Relaxed surfaces of PrNi7 (C2/m)

Miller indices refer to the conventional cell with roughly a = 8.5 Å, b = 4.9 Å, c = 10.3 Å, beta = 97.0°. A slab's termination, or an adsorbate's site, needn't be the most stable one. Unless it was free, the lattice is the bulk crystal's, which may come from another functional.

A (20-1) slab with C added as an adsorbate (1 C, 56 Ni and 8 Pr atoms, net moment 23.6 μB), relaxed in RPBE with the first 35 atoms held:
65
Lattice="9.9491 0 0 -2.4873 10.69 0 0 0 23.9325" pbc="T T F"
Ni 2.487 0.111 6.697
Pr 2.463 8.393 7.281
Pr 7.485 8.351 7.287
Ni 2.491 2.462 7.35
Ni 7.458 2.528 7.438
Ni 1.255 4.626 7.45
Ni 8.701 4.669 7.447
Ni 3.721 4.637 7.456
Ni 6.222 4.681 7.454
Ni 0.023 6.794 7.973
Ni 4.95 6.818 7.961
Ni -0.029 2.745 8.228
Ni 5.002 2.75 8.226
Ni 0 9.245 8.495
Ni 1.219 0.704 8.599
Ni 3.756 0.705 8.599
Ni 6.246 0.701 8.594
Ni 8.676 0.699 8.593
Ni 4.974 9.269 8.551
Ni 2.478 5.917 9.01
Ni 7.472 5.897 9.049
Ni 0.002 5.037 9.522
Ni 4.974 5.065 9.528
Ni 2.498 9.709 9.778
Ni 7.45 9.703 9.772
Ni -1.182 7.678 9.977
Ni 1.187 7.679 9.988
Ni 3.782 7.665 9.983
Ni 6.159 7.662 9.97
Pr 7.459 3.146 10.094
Pr 2.49 3.153 10.07
Ni 0.003 1.37 10.715
Ni 4.972 1.373 10.718
Pr 4.977 10.287 11.339
Pr -0.003 10.279 11.362
Ni -1.308 5.741 11.49
Ni 6.276 5.742 11.498
Ni 1.305 5.779 11.452
Ni 3.678 5.779 11.461
Ni 0.035 3.736 11.623
Ni 4.94 3.734 11.615
Ni 2.494 8.4 11.905
Ni 7.454 8.358 11.906
Ni -0.004 7.518 12.433
Ni 4.977 7.526 12.461
Ni 1.276 2.051 12.805
Ni 3.698 2.054 12.809
Ni 6.079 2.057 12.836
Ni 8.846 2.056 12.834
Ni 2.484 4.219 12.939
Ni 7.466 4.124 13.109
Ni -2.44 10.671 13.098
Ni 2.437 10.678 13.11
Ni 7.448 6.632 13.492
Ni 2.503 6.673 13.469
C 7.463 2.408 13.929
Ni -1.243 8.805 13.98
Ni 1.236 8.81 13.984
Ni 3.754 8.887 13.971
Ni 6.198 8.882 13.968
Ni 2.484 0.289 14.091
Ni 7.463 0.502 14.129
Pr 4.929 5.04 14.165
Pr 0.047 5.074 14.162
Ni 2.484 2.654 14.737

A (20-1) slab with C added as an adsorbate (1 C, 56 Ni and 8 Pr atoms, net moment 23 μB), relaxed in RPBE with the first 35 atoms held:
65
Lattice="9.9491 0 0 -2.4873 10.69 0 0 0 23.9325" pbc="T T F"
Ni 2.487 0.111 6.697
Pr 2.463 8.393 7.281
Pr 7.485 8.351 7.287
Ni 2.491 2.462 7.35
Ni 7.458 2.528 7.438
Ni 1.255 4.626 7.45
Ni 8.701 4.669 7.447
Ni 3.721 4.637 7.456
Ni 6.222 4.681 7.454
Ni 0.023 6.794 7.973
Ni 4.95 6.818 7.961
Ni -0.029 2.745 8.228
Ni 5.002 2.75 8.226
Ni 0 9.245 8.495
Ni 1.219 0.704 8.599
Ni 3.756 0.705 8.599
Ni 6.246 0.701 8.594
Ni 8.676 0.699 8.593
Ni 4.974 9.269 8.551
Ni 2.478 5.917 9.01
Ni 7.472 5.897 9.049
Ni 0.002 5.037 9.522
Ni 4.974 5.065 9.528
Ni 2.498 9.709 9.778
Ni 7.45 9.703 9.772
Ni -1.182 7.678 9.977
Ni 1.187 7.679 9.988
Ni 3.782 7.665 9.983
Ni 6.159 7.662 9.97
Pr 7.459 3.146 10.094
Pr 2.49 3.153 10.07
Ni 0.003 1.37 10.715
Ni 4.972 1.373 10.718
Pr 4.977 10.287 11.339
Pr -0.003 10.279 11.362
Ni -1.305 5.761 11.444
Ni 1.336 5.772 11.437
Ni 3.71 5.736 11.468
Ni 6.267 5.779 11.478
Ni 0.015 3.752 11.633
Ni 5.056 3.695 11.687
Ni 7.458 8.333 11.892
Ni 2.487 8.39 11.911
Ni 0.013 7.507 12.394
Ni 4.93 7.534 12.465
Ni 1.23 2.072 12.816
Ni 3.693 2.113 12.803
Ni 8.75 2.077 12.799
Ni 7.446 4.119 12.87
Ni 6.265 1.923 13.031
Ni 2.478 4.237 12.958
Ni -2.403 10.647 13.037
Ni 4.699 0.015 13.172
Ni 7.5 6.58 13.474
Ni 2.549 6.682 13.468
C 6.307 0.243 13.904
Ni 1.202 8.731 14.007
Ni 6.315 8.72 13.977
Ni -1.212 8.771 13.964
Ni 3.815 9.061 13.977
Ni 2.409 0.29 14.09
Pr 0.026 5.057 14.142
Pr 4.977 5.036 14.167
Ni 8.01 0.317 14.276
Ni 2.472 2.661 14.741

A (20-1) slab with C added as an adsorbate (1 C, 56 Ni and 8 Pr atoms, net moment 24.5 μB), relaxed in RPBE with the first 35 atoms held:
65
Lattice="9.9491 0 0 -2.4873 10.69 0 0 0 23.9325" pbc="T T F"
Ni 2.487 0.111 6.697
Pr 2.463 8.393 7.281
Pr 7.485 8.351 7.287
Ni 2.491 2.462 7.35
Ni 7.458 2.528 7.438
Ni 1.255 4.626 7.45
Ni 8.701 4.669 7.447
Ni 3.721 4.637 7.456
Ni 6.222 4.681 7.454
Ni 0.023 6.794 7.973
Ni 4.95 6.818 7.961
Ni -0.029 2.745 8.228
Ni 5.002 2.75 8.226
Ni 0 9.245 8.495
Ni 1.219 0.704 8.599
Ni 3.756 0.705 8.599
Ni 6.246 0.701 8.594
Ni 8.676 0.699 8.593
Ni 4.974 9.269 8.551
Ni 2.478 5.917 9.01
Ni 7.472 5.897 9.049
Ni 0.002 5.037 9.522
Ni 4.974 5.065 9.528
Ni 2.498 9.709 9.778
Ni 7.45 9.703 9.772
Ni -1.182 7.678 9.977
Ni 1.187 7.679 9.988
Ni 3.782 7.665 9.983
Ni 6.159 7.662 9.97
Pr 7.459 3.146 10.094
Pr 2.49 3.153 10.07
Ni 0.003 1.37 10.715
Ni 4.972 1.373 10.718
Pr 4.977 10.287 11.339
Pr -0.003 10.279 11.362
Ni -1.292 5.759 11.438
Ni 1.294 5.796 11.439
Ni 6.276 5.765 11.447
Ni 3.678 5.802 11.45
Ni 0.01 3.723 11.664
Ni 4.967 3.734 11.675
Ni 7.465 8.414 11.905
Ni 2.483 8.211 11.971
Ni -0.019 7.51 12.444
Ni 4.999 7.541 12.394
Ni 6.234 2.028 12.837
Ni 8.68 2.035 12.837
Ni 7.45 4.138 12.846
Ni 2.495 4.192 12.789
Ni 1.236 2.031 12.869
Ni 3.742 2.025 12.865
Ni 9.938 0.003 13.227
Ni 2.494 10.667 13.218
Ni 7.489 6.638 13.44
Ni 2.447 6.489 13.736
Ni 7.451 0.204 13.992
Ni 3.734 8.74 13.995
Ni -1.236 8.802 13.997
Ni 1.229 8.783 14.002
Ni 6.221 8.762 13.993
Ni 2.495 0.304 14.087
Pr -0.126 4.999 14.201
Pr 5.086 5.083 14.195
C 2.484 4.821 14.55
Ni 2.489 3.022 14.796

A (20-1) slab with O added as an adsorbate (56 Ni, 1 O and 8 Pr atoms, net moment 26.6 μB), relaxed in RPBE with the first 35 atoms held:
65
Lattice="9.9491 0 0 -2.4873 10.69 0 0 0 23.9325" pbc="T T F"
Ni 2.487 0.111 6.697
Pr 2.463 8.393 7.281
Pr 7.485 8.351 7.287
Ni 2.491 2.462 7.35
Ni 7.458 2.528 7.438
Ni 1.255 4.626 7.45
Ni 8.701 4.669 7.447
Ni 3.721 4.637 7.456
Ni 6.222 4.681 7.454
Ni 0.023 6.794 7.973
Ni 4.95 6.818 7.961
Ni -0.029 2.745 8.228
Ni 5.002 2.75 8.226
Ni 0 9.245 8.495
Ni 1.219 0.704 8.599
Ni 3.756 0.705 8.599
Ni 6.246 0.701 8.594
Ni 8.676 0.699 8.593
Ni 4.974 9.269 8.551
Ni 2.478 5.917 9.01
Ni 7.472 5.897 9.049
Ni 0.002 5.037 9.522
Ni 4.974 5.065 9.528
Ni 2.498 9.709 9.778
Ni 7.45 9.703 9.772
Ni -1.182 7.678 9.977
Ni 1.187 7.679 9.988
Ni 3.782 7.665 9.983
Ni 6.159 7.662 9.97
Pr 7.459 3.146 10.094
Pr 2.49 3.153 10.07
Ni 0.003 1.37 10.715
Ni 4.972 1.373 10.718
Pr 4.977 10.287 11.339
Pr -0.003 10.279 11.362
Ni -1.301 5.783 11.439
Ni 6.283 5.784 11.449
Ni 1.297 5.757 11.464
Ni 3.672 5.761 11.474
Ni -0.024 3.741 11.67
Ni 4.999 3.749 11.676
Ni 7.466 8.337 11.907
Ni 2.483 8.394 11.913
Ni 4.97 7.515 12.427
Ni 0.005 7.494 12.47
Ni 6.249 2.023 12.79
Ni 8.669 2.025 12.79
Ni 1.223 2.065 12.836
Ni 3.758 2.062 12.831
Ni 7.457 4.141 12.936
Ni 2.491 4.204 12.934
Ni 9.93 0.021 13.141
Ni 4.994 0.009 13.197
Ni 2.462 6.651 13.472
Ni 7.488 6.692 13.547
Ni 7.451 0.238 13.997
Ni 1.234 8.826 13.99
Ni 3.73 8.783 13.987
Ni 6.215 8.825 13.957
Ni -1.229 8.866 13.959
Ni 2.5 0.315 14.083
Pr 5.076 5.051 14.249
Pr -0.101 4.998 14.252
Ni 2.494 2.67 14.739
O 7.461 5.123 14.665

A (20-1) slab with O added as an adsorbate (56 Ni, 1 O and 8 Pr atoms, net moment 27 μB), relaxed in RPBE with the first 35 atoms held:
65
Lattice="9.9491 0 0 -2.4873 10.69 0 0 0 23.9325" pbc="T T F"
Ni 2.487 0.111 6.697
Pr 2.463 8.393 7.281
Pr 7.485 8.351 7.287
Ni 2.491 2.462 7.35
Ni 7.458 2.528 7.438
Ni 1.255 4.626 7.45
Ni 8.701 4.669 7.447
Ni 3.721 4.637 7.456
Ni 6.222 4.681 7.454
Ni 0.023 6.794 7.973
Ni 4.95 6.818 7.961
Ni -0.029 2.745 8.228
Ni 5.002 2.75 8.226
Ni 0 9.245 8.495
Ni 1.219 0.704 8.599
Ni 3.756 0.705 8.599
Ni 6.246 0.701 8.594
Ni 8.676 0.699 8.593
Ni 4.974 9.269 8.551
Ni 2.478 5.917 9.01
Ni 7.472 5.897 9.049
Ni 0.002 5.037 9.522
Ni 4.974 5.065 9.528
Ni 2.498 9.709 9.778
Ni 7.45 9.703 9.772
Ni -1.182 7.678 9.977
Ni 1.187 7.679 9.988
Ni 3.782 7.665 9.983
Ni 6.159 7.662 9.97
Pr 7.459 3.146 10.094
Pr 2.49 3.153 10.07
Ni 0.003 1.37 10.715
Ni 4.972 1.373 10.718
Pr 4.977 10.287 11.339
Pr -0.003 10.279 11.362
Ni 1.281 5.758 11.4
Ni 3.682 5.757 11.41
Ni -1.297 5.767 11.477
Ni 6.275 5.772 11.501
Ni -0.018 3.747 11.746
Ni 4.992 3.753 11.747
Ni 7.462 8.35 11.918
Ni 2.485 8.528 11.892
Ni 4.946 7.503 12.423
Ni 0.015 7.481 12.469
Ni 2.481 4.116 12.69
Ni 1.219 1.993 12.824
Ni 3.751 2.001 12.823
Ni 6.251 2.044 12.85
Ni 8.679 2.033 12.845
Ni 7.47 4.176 12.913
Ni 5.01 0.011 13.249
Ni 7.428 10.666 13.217
Ni 2.468 6.714 13.311
Ni 7.499 6.602 13.5
Ni 7.472 0.213 14.008
Ni 6.211 8.741 13.986
Ni -1.233 8.793 13.986
Ni 1.234 8.815 13.991
Ni 3.733 8.772 13.997
Ni 2.479 0.296 14.09
Pr 0.455 5.04 14.409
Pr 4.51 5.061 14.404
Ni 2.489 2.698 14.702
O 2.491 4.368 15.508

A (20-1) slab (56 Ni and 8 Pr atoms, net moment 25.8 μB), relaxed in RPBE with the first 35 atoms held:
64
Lattice="9.9491 0 0 -2.4873 10.69 0 0 0 23.9325" pbc="T T F"
Ni 2.487 0.111 6.697
Pr 2.463 8.393 7.281
Pr 7.485 8.351 7.287
Ni 2.491 2.462 7.35
Ni 7.458 2.528 7.438
Ni 1.255 4.626 7.45
Ni 8.701 4.669 7.447
Ni 3.721 4.637 7.456
Ni 6.222 4.681 7.454
Ni 0.023 6.794 7.973
Ni 4.95 6.818 7.961
Ni -0.029 2.745 8.228
Ni 5.002 2.75 8.226
Ni 0 9.245 8.495
Ni 1.219 0.704 8.599
Ni 3.756 0.705 8.599
Ni 6.246 0.701 8.594
Ni 8.676 0.699 8.593
Ni 4.974 9.269 8.551
Ni 2.478 5.917 9.01
Ni 7.472 5.897 9.049
Ni 0.002 5.037 9.522
Ni 4.974 5.065 9.528
Ni 2.498 9.709 9.778
Ni 7.45 9.703 9.772
Ni -1.182 7.678 9.977
Ni 1.187 7.679 9.988
Ni 3.782 7.665 9.983
Ni 6.159 7.662 9.97
Pr 7.459 3.146 10.094
Pr 2.49 3.153 10.07
Ni 0.003 1.37 10.715
Ni 4.972 1.373 10.718
Pr 4.977 10.287 11.339
Pr -0.003 10.279 11.362
Ni -1.294 5.767 11.449
Ni 1.3 5.756 11.444
Ni 3.67 5.757 11.455
Ni 6.276 5.77 11.461
Ni -0.008 3.722 11.649
Ni 4.983 3.728 11.652
Ni 2.484 8.399 11.91
Ni 7.463 8.375 11.901
Ni 0.007 7.506 12.441
Ni 4.966 7.527 12.401
Ni 1.219 2.039 12.832
Ni 3.755 2.041 12.83
Ni 6.249 2.049 12.838
Ni 8.677 2.047 12.836
Ni 2.488 4.19 12.938
Ni 7.462 4.166 12.884
Ni 5.004 0.003 13.199
Ni 7.432 10.688 13.199
Ni 2.467 6.643 13.458
Ni 7.484 6.622 13.464
Ni 7.465 0.221 13.993
Ni -1.236 8.807 13.977
Ni 1.234 8.816 13.985
Ni 3.733 8.773 13.986
Ni 6.217 8.763 13.978
Ni 2.485 0.286 14.085
Pr 0.024 5.03 14.149
Pr 4.95 5.07 14.144
Ni 2.487 2.634 14.733
